Relaxed surfaces of Ba4GeAs4 (P-43n)

Miller indices refer to the conventional cell with roughly a = 13.4 Å. A slab's termination, or an adsorbate's site, needn't be the most stable one. Unless it was free, the lattice is the bulk crystal's, which may come from another functional.

A (100) slab with Ba2Ge beyond the crystal's formula (92 As, 94 Ba and 24 Ge atoms), relaxed in r2SCAN+rVV10:
210
Lattice="13.3976 0 0 0 26.7952 0 0 0 35.8964" pbc="T T F"
Ge -0.001 20.107 7.708
As 1.452 18.764 9.177
As 11.955 21.451 9.18
Ba 11.381 11.418 9.345
Ba 1.776 15.387 9.314
Ba 11.573 24.854 9.313
Ba 2.01 1.687 9.414
As 11.739 8.092 9.412
Ba 4.885 18.786 9.357
Ba 8.526 21.418 9.354
Ba 8.473 8.037 9.46
Ba 8.534 14.768 9.523
Ba 4.927 25.397 9.518
Ba 8.541 1.407 9.624
As 8.023 11.44 9.732
Ba 4.824 12.232 9.663
As 12.042 1.501 9.794
As 5.268 1.859 9.761
As 8.19 4.758 9.848
As 1.422 11.978 9.761
As 11.907 14.81 9.805
As 5.204 15.429 9.761
As 8.207 24.78 9.767
As 1.483 25.358 9.842
Ba 1.295 8.74 9.89
As 8.164 18.139 9.853
As 5.251 22.041 9.861
Ba 11.372 4.903 9.963
Ba 11.59 18.173 10.04
Ba 1.816 22.014 10.048
Ge 6.473 3.535 11.068
Ge 6.565 9.956 11.193
Ge 13.355 13.377 11.203
Ge 0 0.014 11.254
Ge 6.648 16.776 11.272
Ge 6.775 23.412 11.279
Ba 11.494 8.628 12.603
As 11.946 11.94 12.636
As 1.383 14.838 12.619
Ba 1.749 18.168 12.558
Ba 11.648 22.024 12.554
As 11.996 25.351 12.631
As 1.458 1.44 12.658
Ba 1.794 4.711 12.707
As 5.08 4.74 12.684
As 8.173 8.717 12.726
As 5.12 18.127 12.669
As 8.29 22.061 12.677
As 8.089 2.043 12.777
As 5.208 11.418 12.785
As 8.074 15.395 12.775
As 5.322 24.773 12.784
Ba 4.879 1.315 13.007
Ba 8.528 12.053 12.956
Ba 8.639 25.536 13.015
As 1.514 8.08 13.121
Ba 4.731 14.725 13.052
Ba 11.44 1.935 13.153
Ba 8.369 5.343 13.16
As 11.859 5.253 13.224
Ba 4.94 8.015 13.206
Ba 1.888 11.49 13.172
Ba 11.437 15.275 13.169
Ba 8.443 18.785 13.185
Ba 4.966 21.403 13.187
Ba 1.974 24.901 13.18
As 11.848 18.671 13.261
As 1.552 21.518 13.266
Ge 13.374 6.709 14.548
Ge 0 20.094 14.601
As 1.412 5.174 15.92
As 1.405 18.56 15.946
As 11.993 21.623 15.946
Ba 1.308 1.737 16.03
Ba 4.793 4.752 16.028
As 12.021 8.217 15.967
Ba 8.617 8.61 16.024
Ba 12.078 11.634 16.011
Ba 1.292 15.154 16.014
Ba 4.772 18.177 16.031
Ba 8.627 22.014 16.022
Ba 12.102 25.028 16.012
Ba 8.007 1.91 16.164
Ba 5.395 11.476 16.18
Ba 7.996 15.306 16.177
Ba 5.406 24.872 16.186
As 4.694 1.397 16.426
As 8.704 11.982 16.41
As 4.691 14.816 16.43
As 8.709 25.363 16.418
As 11.412 1.522 16.531
As 8.134 5.266 16.535
As 5.271 8.121 16.516
As 1.987 11.859 16.537
As 11.407 14.925 16.542
As 8.123 18.663 16.523
As 5.274 21.52 16.526
As 1.993 25.254 16.543
Ba 11.471 4.923 16.635
Ba 1.925 8.453 16.63
Ba 11.468 18.323 16.652
Ba 1.93 21.859 16.656
Ge 6.699 6.688 17.948
Ge 3.346 13.393 17.95
Ge 10.052 13.393 17.947
Ge 6.699 20.094 17.948
Ge 10.049 26.785 17.94
Ge 3.348 26.785 17.957
Ba 1.93 18.323 19.244
Ba 11.467 21.859 19.241
Ba 1.927 4.923 19.262
Ba 11.473 8.453 19.266
As 1.986 1.522 19.366
As 5.263 5.266 19.362
As 8.127 8.121 19.38
As 11.411 11.859 19.36
As 1.991 14.925 19.355
As 5.275 18.663 19.373
As 8.124 21.52 19.37
As 11.405 25.254 19.353
As 8.703 1.397 19.471
As 4.694 11.982 19.486
As 8.706 14.816 19.466
As 4.688 25.363 19.478
Ba 5.391 1.91 19.733
Ba 8.003 11.476 19.716
Ba 5.402 15.306 19.719
Ba 7.991 24.872 19.71
Ba 12.09 1.737 19.866
Ba 8.605 4.752 19.868
As 1.377 8.217 19.93
Ba 4.78 8.61 19.873
Ba 1.32 11.634 19.885
Ba 12.106 15.154 19.882
Ba 8.626 18.177 19.866
As 1.404 21.623 19.95
Ba 4.77 22.014 19.875
Ba 1.296 25.028 19.884
As 11.986 5.174 19.977
As 11.993 18.56 19.95
Ge 0.023 6.709 21.348
Ge 0 20.094 21.295
As 1.55 18.671 22.635
As 11.845 21.518 22.631
Ba 1.958 1.935 22.743
As 1.538 5.253 22.672
Ba 5.029 5.343 22.736
Ba 8.457 8.015 22.691
Ba 11.51 11.49 22.724
Ba 1.96 15.275 22.728
Ba 4.955 18.785 22.711
Ba 8.432 21.403 22.71
Ba 11.424 24.901 22.717
As 11.883 8.08 22.775
Ba 8.666 14.725 22.844
Ba 8.518 1.315 22.889
Ba 4.87 12.053 22.94
Ba 4.759 25.536 22.881
As 5.309 2.043 23.119
As 8.19 11.418 23.111
As 5.323 15.395 23.121
As 8.075 24.773 23.113
As 11.939 1.44 23.239
As 8.317 4.74 23.213
Ba 11.604 4.711 23.19
As 5.225 8.717 23.171
As 8.278 18.127 23.227
As 5.107 22.061 23.219
Ba 1.904 8.628 23.294
As 1.451 11.94 23.26
As 12.014 14.838 23.278
Ba 11.648 18.168 23.338
Ba 1.75 22.024 23.342
As 1.402 25.351 23.266
Ge 0 0.014 24.642
Ge 6.75 16.776 24.625
Ge 6.622 23.412 24.617
Ge 6.833 9.956 24.704
Ge 0.043 13.377 24.693
Ge 6.924 3.535 24.829
Ba 11.582 22.014 25.849
Ba 2.026 4.903 25.933
Ba 1.808 18.173 25.857
As 5.208 4.758 26.048
Ba 12.102 8.74 26.007
As 5.234 18.139 26.043
As 8.147 22.041 26.036
As 1.356 1.501 26.103
As 8.13 1.859 26.135
As 11.976 11.978 26.136
As 1.49 14.81 26.092
As 8.193 15.429 26.135
As 5.191 24.78 26.129
As 11.915 25.358 26.054
As 5.374 11.44 26.165
Ba 8.574 12.232 26.233
Ba 4.857 1.407 26.273
Ba 4.925 8.037 26.436
Ba 4.864 14.768 26.374
Ba 8.47 25.397 26.379
Ba 11.387 1.687 26.482
As 1.659 8.092 26.484
Ba 8.513 18.786 26.539
Ba 4.872 21.418 26.543
Ba 2.017 11.418 26.551
Ba 11.622 15.387 26.583
Ba 1.824 24.854 26.583
As 11.946 18.764 26.719
As 1.443 21.451 26.716
Ge 0.001 20.107 28.189

A (100) slab with As2Ba4Ge2 beyond the crystal's formula (46 As, 48 Ba and 13 Ge atoms, net moment 2 μB), relaxed in r2SCAN+rVV10:
107
Lattice="13.3976 0 0 0 13.3976 0 0 0 35.8964" pbc="T T F"
Ge 6.757 13.352 7.728
As 8.028 1.547 9.28
Ba 11.426 1.747 9.304
Ba 8.279 4.826 9.312
Ba 1.975 11.551 9.308
As 5.34 11.887 9.333
Ba 12.037 8.577 9.518
Ba 5.359 8.672 9.45
Ba 1.213 4.856 9.633
As 2.012 8.093 9.693
As 1.4 1.489 9.788
As 11.419 5.237 9.77
As 8.622 8.14 9.831
As 12.027 11.91 9.809
Ba 4.826 1.529 9.993
Ba 8.606 11.666 9.954
Ge 3.496 6.628 11.148
Ge 0.025 0 11.223
Ge 10.016 6.691 11.278
Ba 8.615 1.767 12.546
As 11.942 1.395 12.642
As 8.621 5.142 12.619
Ba 4.778 11.621 12.606
As 1.471 11.981 12.634
As 4.693 8.258 12.691
As 2.016 5.263 12.751
As 11.394 8.09 12.768
Ba 1.36 8.575 12.925
Ba 12.074 4.74 13.035
Ba 11.501 11.464 13.149
Ba 1.907 1.922 13.17
Ba 7.979 8.485 13.175
As 5.266 1.57 13.266
Ba 5.342 4.985 13.268
As 8.134 11.869 13.26
Ge 6.707 0.017 14.597
Ba 11.623 1.294 16.016
As 8.222 1.421 15.96
Ba 8.612 4.772 16.025
Ba 4.76 8.642 16.028
As 5.171 12.011 15.961
Ba 1.753 12.092 16.005
Ba 1.893 5.399 16.185
Ba 11.472 8.005 16.176
As 11.963 4.698 16.428
As 1.395 8.701 16.401
As 1.519 1.997 16.541
As 5.252 5.277 16.529
As 8.111 8.124 16.522
As 11.856 11.404 16.531
Ba 8.461 11.479 16.647
Ba 4.923 1.918 16.659
Ge 6.689 6.699 17.948
Ge 13.386 10.056 17.94
Ge 13.386 3.342 17.957
Ba 8.461 1.919 19.249
Ba 4.923 11.479 19.238
As 11.856 1.994 19.365
As 8.111 5.274 19.375
As 5.252 8.121 19.368
As 1.519 11.4 19.355
As 1.395 4.697 19.495
As 11.963 8.7 19.469
Ba 11.472 5.393 19.72
Ba 1.893 7.999 19.711
Ba 1.753 1.305 19.892
As 5.171 1.386 19.935
Ba 4.76 4.756 19.868
Ba 8.612 8.625 19.872
As 8.222 11.976 19.937
Ba 11.623 12.104 19.881
Ge 6.707 13.38 21.3
As 8.134 1.528 22.636
Ba 5.342 8.413 22.629
As 5.266 11.828 22.63
Ba 11.501 1.934 22.748
Ba 7.979 4.913 22.721
Ba 1.907 11.476 22.727
Ba 12.074 8.658 22.861
Ba 1.36 4.822 22.972
As 11.394 5.307 23.129
As 2.016 8.135 23.145
As 4.693 5.14 23.205
As 1.471 1.417 23.263
Ba 4.778 1.777 23.291
As 8.621 8.255 23.277
As 11.942 12.003 23.255
Ba 8.615 11.631 23.35
Ge 10.016 6.706 24.618
Ge 0.025 0 24.673
Ge 3.496 6.769 24.749
Ba 8.606 1.732 25.942
Ba 4.826 11.869 25.903
As 12.027 1.488 26.087
As 8.622 5.258 26.066
As 11.419 8.16 26.126
As 1.4 11.908 26.109
As 2.012 5.304 26.203
Ba 1.213 8.541 26.264
Ba 5.359 4.726 26.446
Ba 12.037 4.821 26.379
As 5.34 1.51 26.563
Ba 1.975 1.846 26.589
Ba 8.279 8.572 26.585
Ba 11.426 11.651 26.592
As 8.028 11.851 26.616
Ge 6.757 0.045 28.169

A (100) slab with As2Ba4 beyond the crystal's formula (46 As, 48 Ba and 11 Ge atoms), relaxed in r2SCAN+rVV10:
105
Lattice="13.3976 0 0 0 13.3976 0 0 0 33.1987" pbc="T T F"
As 8.411 1.506 7.999
Ba 11.566 1.618 7.967
Ba 8.526 4.74 7.966
Ba 4.792 8.675 7.979
As 4.958 11.894 8.061
Ba 1.879 12.045 8.125
Ba 1.926 5.308 8.194
Ba 11.522 7.922 8.306
Ba 5.145 1.732 8.437
As 12.004 4.761 8.448
As 5.254 5.293 8.445
As 8.151 8.181 8.434
As 1.346 8.681 8.389
Ba 8.031 11.732 8.435
As 1.524 1.97 8.519
Ge 6.701 6.73 9.855
Ge 13.358 10.107 9.907
Ge 0.034 3.335 9.958
Ba 8.513 1.956 11.192
As 11.903 1.932 11.301
As 8.127 5.303 11.295
As 5.256 8.123 11.301
Ba 4.892 11.445 11.257
As 11.949 8.698 11.438
As 1.505 11.379 11.396
As 1.414 4.716 11.455
Ba 11.45 5.366 11.704
Ba 1.909 8.011 11.65
Ba 1.832 1.284 11.819
Ba 4.8 4.754 11.762
Ba 8.592 8.655 11.787
As 8.253 11.979 11.848
As 5.199 1.421 11.865
Ba 11.646 12.067 11.927
Ge 6.732 0.008 13.207
As 8.136 1.522 14.601
As 5.326 11.881 14.615
Ba 11.483 1.924 14.68
Ba 7.991 4.937 14.659
Ba 5.399 8.454 14.664
Ba 1.96 11.468 14.714
Ba 1.317 4.777 14.839
Ba 12.096 8.609 14.845
As 11.4 5.28 15.08
As 2 8.109 15.065
As 1.435 1.425 15.168
As 4.701 5.16 15.186
As 8.695 8.231 15.185
As 11.978 11.963 15.187
Ba 4.812 1.758 15.278
Ba 8.612 11.636 15.3
Ge 0.015 0 16.599
Ge 3.359 6.699 16.599
Ge 10.033 6.699 16.599
Ba 8.612 1.761 17.898
Ba 4.812 11.64 17.92
As 11.978 1.435 18.012
As 8.695 5.166 18.014
As 4.701 8.238 18.013
As 1.435 11.973 18.031
As 2 5.289 18.134
As 11.4 8.118 18.118
Ba 12.096 4.788 18.354
Ba 1.317 8.621 18.359
Ba 1.96 1.929 18.485
Ba 5.399 4.944 18.535
Ba 7.991 8.461 18.54
Ba 11.483 11.474 18.519
As 5.326 1.517 18.583
As 8.136 11.876 18.598
Ge 6.732 13.39 19.991
Ba 11.646 1.33 21.272
As 5.199 11.976 21.334
As 8.253 1.419 21.351
Ba 8.592 4.743 21.412
Ba 4.8 8.644 21.437
Ba 1.832 12.114 21.38
Ba 1.909 5.386 21.548
Ba 11.45 8.031 21.495
As 1.414 8.681 21.744
As 1.505 2.019 21.802
As 11.949 4.7 21.761
Ba 4.892 1.953 21.942
As 5.256 5.275 21.897
As 8.127 8.095 21.904
As 11.903 11.465 21.897
Ba 8.513 11.442 22.007
Ge 0.034 10.063 23.24
Ge 13.358 3.291 23.292
Ge 6.701 6.668 23.344
As 1.524 11.428 24.68
Ba 8.031 1.665 24.763
As 1.346 4.717 24.81
As 8.151 5.217 24.764
As 5.254 8.105 24.754
As 12.004 8.636 24.75
Ba 5.145 11.666 24.762
Ba 11.522 5.476 24.893
Ba 1.926 8.089 25.005
Ba 1.879 1.353 25.073
As 4.958 1.503 25.138
Ba 4.792 4.722 25.22
Ba 8.526 8.658 25.232
Ba 11.566 11.779 25.232
As 8.411 11.891 25.2

A (100) slab with Ba4Ge beyond the crystal's formula (92 As, 96 Ba and 24 Ge atoms, net moment 4 μB), relaxed in r2SCAN+rVV10:
212
Lattice="13.3976 0 0 0 26.7952 0 0 0 35.8964" pbc="T T F"
Ge 6.704 26.738 7.747
As 8.04 1.51 9.335
Ba 11.389 15.312 9.339
As 5.271 25.329 9.318
Ba 11.242 1.772 9.38
Ba 7.996 4.856 9.362
Ba 5.354 8.334 9.438
Ba 1.768 11.512 9.413
As 8.145 14.992 9.403
Ba 8.095 18.289 9.376
Ba 5.427 21.893 9.374
Ba 1.994 24.74 9.449
Ba 1.254 5.064 9.492
Ba 11.917 8.614 9.544
Ba 12.044 21.979 9.504
Ba 1.377 18.206 9.554
As 11.38 5.265 9.719
As 12.08 25.375 9.738
As 1.937 8.16 9.779
As 8.605 8.206 9.849
As 11.954 11.945 9.83
As 1.489 14.797 9.823
As 11.469 18.68 9.773
As 2.001 21.496 9.759
As 4.647 5.169 9.859
Ba 8.588 11.876 9.851
Ba 4.983 15.247 9.896
As 4.761 18.585 9.866
As 8.694 21.606 9.872
Ba 8.587 25.034 9.942
Ba 4.958 1.698 10.033
Ge 0.169 0.143 11.064
Ge 3.311 6.695 11.309
Ge 9.987 6.667 11.25
Ge 13.381 13.437 11.25
Ge 3.392 20.108 11.269
Ge 10.072 20.099 11.272
As 11.998 1.446 12.597
Ba 8.64 1.76 12.599
Ba 4.702 11.632 12.646
Ba 8.649 15.234 12.555
Ba 4.807 25.003 12.582
As 1.494 25.416 12.641
As 8.642 5.148 12.655
As 1.932 5.223 12.732
As 4.662 8.227 12.689
As 1.403 11.952 12.666
As 11.973 14.829 12.674
As 8.733 18.595 12.717
As 4.743 21.64 12.668
As 11.358 8.098 12.773
As 2.027 18.689 12.798
As 11.442 21.544 12.767
Ba 12.042 4.748 13.009
Ba 1.234 8.623 13.04
Ba 12.129 18.197 13.016
Ba 1.322 22.025 13.029
Ba 11.585 24.947 13.034
Ba 1.951 15.339 13.148
Ba 5.378 4.908 13.191
Ba 7.982 8.48 13.16
Ba 11.436 11.487 13.153
As 8.063 11.851 13.161
As 5.264 14.914 13.211
Ba 5.438 18.35 13.174
Ba 8.049 21.883 13.178
As 5.273 1.552 13.281
Ba 1.892 1.864 13.27
As 8.158 25.275 13.264
Ge 6.711 13.404 14.553
Ge 6.71 26.789 14.606
As 5.166 11.973 15.924
Ba 11.629 1.269 15.994
As 8.224 1.417 15.964
Ba 8.614 4.766 16.026
Ba 1.745 12.103 16.034
Ba 11.641 14.707 16.019
As 8.224 14.773 15.958
Ba 8.633 18.171 16.031
Ba 4.794 22.01 16.024
As 5.188 25.385 15.97
Ba 1.781 25.454 16.026
Ba 4.766 8.616 16.053
Ba 1.911 5.382 16.187
Ba 11.462 7.985 16.183
Ba 1.932 18.795 16.193
Ba 11.483 21.41 16.158
As 11.984 4.681 16.422
As 1.411 8.678 16.422
As 11.99 18.089 16.416
As 1.429 22.087 16.437
As 5.263 5.271 16.528
As 8.118 8.122 16.514
As 11.859 11.38 16.532
As 1.536 15.383 16.54
As 5.277 18.65 16.521
As 8.132 21.508 16.532
As 11.885 24.791 16.506
As 1.537 1.973 16.551
Ba 8.449 11.473 16.632
Ba 4.939 15.311 16.635
Ba 8.485 24.854 16.637
Ba 4.943 1.905 16.666
Ge 0 3.322 17.948
Ge 6.699 6.695 17.948
Ge 0 10.03 17.948
Ge 0 16.744 17.948
Ge 6.699 20.079 17.948
Ge 0 23.444 17.948
Ba 8.455 1.905 19.231
As 11.86 1.973 19.345
Ba 4.949 11.473 19.265
Ba 8.459 15.311 19.261
Ba 4.913 24.854 19.26
As 8.134 5.271 19.368
As 5.279 8.122 19.382
As 1.538 11.38 19.365
As 11.862 15.383 19.357
As 8.121 18.65 19.376
As 5.266 21.508 19.364
As 1.512 24.791 19.39
As 1.414 4.681 19.474
As 11.987 8.678 19.474
As 1.408 18.089 19.48
As 11.968 22.087 19.46
Ba 11.486 5.382 19.71
Ba 1.936 7.985 19.714
Ba 11.465 18.795 19.703
Ba 1.915 21.41 19.739
Ba 8.632 8.616 19.844
Ba 1.769 1.269 19.903
As 5.174 1.417 19.932
Ba 4.784 4.766 19.871
Ba 11.653 12.103 19.862
Ba 1.756 14.707 19.877
As 5.173 14.773 19.938
Ba 4.765 18.171 19.865
Ba 8.604 22.01 19.872
As 8.21 25.385 19.926
Ba 11.616 25.454 19.871
As 8.231 11.973 19.972
Ge 6.687 13.404 21.343
Ge 6.687 26.789 21.29
As 8.125 1.552 22.615
Ba 11.506 1.864 22.626
As 5.239 25.275 22.633
Ba 8.02 4.908 22.705
Ba 5.416 8.48 22.736
Ba 1.962 11.487 22.743
As 5.335 11.851 22.736
As 8.134 14.914 22.685
Ba 11.447 15.339 22.749
Ba 7.96 18.35 22.722
Ba 5.349 21.883 22.718
Ba 1.356 4.748 22.887
Ba 12.164 8.623 22.857
Ba 1.269 18.197 22.88
Ba 12.076 22.025 22.867
Ba 1.813 24.947 22.862
As 2.039 8.098 23.124
As 11.371 18.689 23.098
As 1.955 21.544 23.13
As 4.755 5.148 23.241
As 11.465 5.223 23.164
As 8.736 8.227 23.208
As 11.995 11.952 23.231
As 1.425 14.829 23.223
As 4.665 18.595 23.179
As 8.655 21.64 23.229
As 1.399 1.446 23.299
Ba 4.758 1.76 23.297
Ba 8.696 11.632 23.25
Ba 4.749 15.234 23.342
Ba 8.591 25.003 23.314
As 11.903 25.416 23.255
Ge 3.411 6.667 24.646
Ge 10.087 6.695 24.588
Ge 0.017 13.437 24.646
Ge 3.326 20.099 24.624
Ge 10.006 20.108 24.628
Ge 13.228 0.143 24.832
Ba 8.44 1.698 25.864
As 8.751 5.169 26.037
As 4.792 8.206 26.048
Ba 4.81 11.876 26.046
Ba 8.415 15.247 26
As 8.637 18.585 26.031
As 4.703 21.606 26.025
Ba 4.811 25.034 25.954
As 11.46 8.16 26.117
As 1.444 11.945 26.066
As 11.908 14.797 26.074
As 1.929 18.68 26.123
As 11.396 21.496 26.138
As 2.018 5.265 26.177
As 1.317 25.375 26.158
Ba 12.021 18.206 26.343
Ba 12.143 5.064 26.405
Ba 1.481 8.614 26.353
Ba 1.354 21.979 26.392
Ba 11.403 24.74 26.447
Ba 2.156 1.772 26.517
Ba 5.402 4.856 26.534
Ba 8.044 8.334 26.459
Ba 11.629 11.512 26.483
As 5.252 14.992 26.493
Ba 5.302 18.289 26.521
Ba 7.971 21.893 26.522
As 5.358 1.51 26.562
Ba 2.008 15.312 26.557
As 8.127 25.329 26.579
Ge 6.694 26.738 28.15

A (100) slab with As4Ba8 beyond the crystal's formula (92 As, 96 Ba and 22 Ge atoms), relaxed in r2SCAN+rVV10:
210
Lattice="13.3976 0 0 0 26.7952 0 0 0 33.1987" pbc="T T F"
Ba 1.348 1.808 8.032
Ba 4.702 4.807 7.985
As 1.511 4.981 8.042
As 11.86 8.351 8.045
Ba 8.664 8.522 7.956
Ba 1.506 14.899 8.017
Ba 5.041 18.206 8.049
As 11.992 21.719 8.043
Ba 8.696 22.096 7.997
Ba 12.042 25.067 8.032
Ba 11.981 11.397 8.096
Ba 8.073 1.926 8.192
Ba 5.335 11.418 8.204
Ba 5.361 24.952 8.197
Ba 7.935 15.184 8.311
As 4.747 1.383 8.432
Ba 11.692 5.121 8.426
Ba 1.688 8.155 8.423
As 8.664 12.04 8.378
As 4.666 14.872 8.404
As 5.216 21.472 8.446
As 8.663 25.377 8.429
As 11.409 1.538 8.53
As 8.11 5.246 8.453
As 5.238 8.155 8.456
As 1.974 11.873 8.524
As 8.175 18.651 8.454
Ba 11.421 18.774 8.536
As 1.976 25.267 8.541
Ba 1.776 22.067 8.605
Ge 10.18 13.465 9.84
Ge 3.354 0.008 9.942
Ge 10.052 0.02 9.929
Ge 6.682 6.699 9.856
Ge 6.737 20.145 9.894
Ge 3.358 13.365 9.98
Ba 1.951 4.88 11.204
Ba 11.421 8.444 11.216
As 1.91 14.965 11.228
Ba 11.471 21.99 11.23
As 5.277 5.282 11.322
As 8.09 8.144 11.3
As 5.3 18.651 11.284
As 8.148 21.533 11.302
As 2.008 1.493 11.379
As 11.381 11.878 11.384
As 8.698 14.858 11.424
Ba 2.008 18.319 11.372
As 4.708 25.346 11.448
As 11.402 25.296 11.355
As 8.681 1.415 11.453
As 4.712 12.02 11.465
Ba 8.066 11.478 11.606
Ba 5.409 1.956 11.667
Ba 8.65 4.796 11.746
Ba 5.411 15.323 11.727
Ba 7.988 24.925 11.675
Ba 12.102 1.823 11.797
Ba 4.737 8.576 11.764
Ba 1.248 11.524 11.814
Ba 8.642 18.179 11.839
As 12.042 18.54 11.765
Ba 4.772 22.053 11.809
As 11.975 5.167 11.88
As 1.412 8.213 11.868
Ba 12.036 15.109 11.931
As 1.446 21.599 11.87
Ba 1.291 25.077 11.854
Ge 13.396 6.686 13.215
Ge 13.382 20.094 13.202
As 1.518 5.284 14.616
Ba 8.45 7.984 14.639
As 11.877 8.098 14.622
As 1.524 18.661 14.576
As 11.865 21.451 14.596
Ba 1.918 1.941 14.691
Ba 4.935 5.391 14.661
Ba 11.461 11.411 14.699
Ba 1.927 15.272 14.682
Ba 4.957 18.815 14.695
Ba 8.453 21.421 14.676
Ba 11.468 24.902 14.677
Ba 8.622 1.331 14.829
Ba 8.611 14.663 14.831
Ba 4.771 25.521 14.832
Ba 4.783 12.047 14.856
As 5.283 1.995 15.078
As 8.098 11.401 15.057
As 5.273 15.398 15.081
As 8.112 24.782 15.07
As 11.972 1.407 15.17
As 8.23 4.698 15.178
As 5.153 8.697 15.193
As 1.42 11.976 15.151
As 11.964 14.831 15.198
As 8.231 18.103 15.187
As 5.166 22.081 15.188
As 1.427 25.335 15.191
Ba 11.635 4.784 15.285
Ba 1.755 8.57 15.289
Ba 11.638 18.159 15.295
Ba 1.765 22.025 15.287
Ge 6.699 3.359 16.599
Ge 6.699 10.021 16.599
Ge 0 13.373 16.599
Ge 6.699 16.741 16.599
Ge 6.699 23.454 16.599
Ge 0 26.786 16.599
Ba 1.763 4.784 17.914
Ba 11.642 8.57 17.91
Ba 1.76 18.159 17.904
Ba 11.633 22.025 17.911
As 1.425 1.407 18.029
As 5.168 4.698 18.021
As 8.245 8.697 18.005
As 11.978 11.976 18.047
As 1.433 14.831 18.001
As 5.167 18.103 18.012
As 8.232 22.081 18.011
As 11.971 25.335 18.008
As 8.115 1.995 18.121
As 5.3 11.401 18.142
As 8.125 15.398 18.117
As 5.285 24.782 18.128
Ba 8.614 12.047 18.342
Ba 4.776 1.331 18.37
Ba 4.787 14.663 18.367
Ba 8.627 25.521 18.367
Ba 11.48 1.941 18.508
Ba 8.462 5.391 18.537
Ba 1.937 11.411 18.499
Ba 11.47 15.272 18.516
Ba 8.441 18.815 18.504
Ba 4.945 21.421 18.523
Ba 1.929 24.902 18.522
As 11.88 5.284 18.583
Ba 4.947 7.984 18.56
As 1.52 8.098 18.577
As 11.874 18.661 18.623
As 1.532 21.451 18.603
Ge 0.002 6.686 19.984
Ge 0.016 20.094 19.997
As 1.422 5.167 21.319
As 11.985 8.213 21.331
Ba 1.362 15.109 21.268
As 11.951 21.599 21.329
Ba 12.106 25.077 21.345
Ba 1.295 1.823 21.402
Ba 8.661 8.576 21.435
Ba 12.149 11.524 21.385
Ba 4.755 18.179 21.359
As 1.356 18.54 21.434
Ba 8.626 22.053 21.389
Ba 7.989 1.956 21.532
Ba 4.748 4.796 21.452
Ba 7.987 15.323 21.471
Ba 5.409 24.925 21.523
Ba 5.331 11.478 21.593
As 4.716 1.415 21.746
As 8.686 12.02 21.734
As 11.39 1.493 21.82
As 2.016 11.878 21.815
As 4.7 14.858 21.775
Ba 11.39 18.319 21.827
As 1.995 25.296 21.844
As 8.69 25.346 21.751
As 8.12 5.282 21.877
As 5.308 8.144 21.899
As 8.098 18.651 21.915
As 5.25 21.533 21.897
Ba 11.446 4.88 21.994
Ba 1.976 8.444 21.982
As 11.488 14.965 21.97
Ba 1.927 21.99 21.969
Ge 10.04 13.365 23.218
Ge 3.346 0.02 23.27
Ge 10.044 0.008 23.257
Ge 6.715 6.699 23.343
Ge 6.661 20.145 23.305
Ge 3.218 13.465 23.359
Ba 11.622 22.067 24.594
As 1.989 1.538 24.669
As 5.287 5.246 24.745
As 8.16 8.155 24.743
As 11.423 11.873 24.675
As 5.223 18.651 24.745
Ba 1.977 18.774 24.663
As 11.422 25.267 24.658
As 8.65 1.383 24.767
Ba 1.705 5.121 24.773
Ba 11.709 8.155 24.775
As 4.734 12.04 24.821
As 8.732 14.872 24.795
As 8.182 21.472 24.753
As 4.735 25.377 24.769
Ba 5.462 15.184 24.888
Ba 5.324 1.926 25.007
Ba 8.062 11.418 24.995
Ba 8.037 24.952 25.002
Ba 1.416 11.397 25.103
Ba 8.356 18.206 25.149
Ba 12.05 1.808 25.166
Ba 8.695 4.807 25.214
As 11.886 4.981 25.157
As 1.537 8.351 25.154
Ba 4.734 8.522 25.243
Ba 11.892 14.899 25.182
As 1.406 21.719 25.155
Ba 4.702 22.096 25.202
Ba 1.355 25.067 25.166

A (100) slab (32 As, 32 Ba and 8 Ge atoms), relaxed in r2SCAN+rVV10 with the first 31 atoms held:
72
Lattice="13.3976 0 0 0 13.3976 0 0 0 27.8488" pbc="T T F"
As 11.863 2.001 11.311
As 8.125 5.273 11.327
As 5.273 8.125 11.327
As 1.535 11.397 11.311
As 1.41 4.698 11.435
As 11.987 8.699 11.435
Ba 11.472 5.4 11.662
Ba 1.925 7.997 11.662
Ba 1.762 1.298 11.826
Ba 4.774 4.774 11.825
Ba 8.624 8.624 11.825
Ba 11.636 12.099 11.826
As 5.164 1.41 11.901
As 8.233 11.987 11.901
Ge 6.699 0 13.25
As 8.109 1.535 14.599
As 5.288 11.863 14.599
Ba 11.473 1.925 14.674
Ba 7.997 4.937 14.674
Ba 5.4 8.46 14.674
Ba 1.925 11.473 14.674
Ba 1.298 4.774 14.838
Ba 12.099 8.624 14.838
As 11.397 5.288 15.065
As 2.001 8.109 15.065
As 1.426 1.426 15.173
As 4.698 5.164 15.189
As 8.699 8.233 15.189
As 11.972 11.972 15.173
Ba 4.774 1.762 15.301
Ba 8.624 11.636 15.301
Ba 11.599 1.346 8.014
As 8.348 1.5 8.029
Ba 8.577 4.729 8.001
Ba 4.82 8.669 8.001
As 5.05 11.898 8.029
Ba 1.799 12.052 8.014
Ba 1.906 5.323 8.188
Ba 11.492 8.075 8.188
As 11.996 4.74 8.405
As 1.401 8.658 8.405
Ba 5.109 1.735 8.477
As 1.536 1.982 8.523
As 5.256 5.271 8.479
As 8.142 8.126 8.479
As 11.862 11.416 8.523
Ba 8.289 11.663 8.477
Ge 13.392 3.341 9.909
Ge 6.699 6.699 9.896
Ge 0.005 10.056 9.909
Ba 8.487 1.946 11.213
Ba 4.911 11.452 11.213
Ge 0 0 16.594
Ge 3.359 6.683 16.594
Ge 10.039 6.715 16.594
Ba 8.638 1.806 17.814
Ba 4.759 11.592 17.814
As 11.989 1.455 18.029
As 8.658 5.211 18.009
As 4.74 8.186 18.009
As 1.409 11.943 18.029
As 1.987 5.252 18.103
As 11.411 8.145 18.103
Ba 12.051 4.836 18.318
Ba 1.347 8.562 18.318
Ba 1.95 1.831 18.509
Ba 5.364 4.903 18.492
Ba 8.033 8.495 18.492
Ba 11.448 11.566 18.509
As 5.359 1.464 18.682
As 8.039 11.933 18.682
Ge 6.699 0 20.118
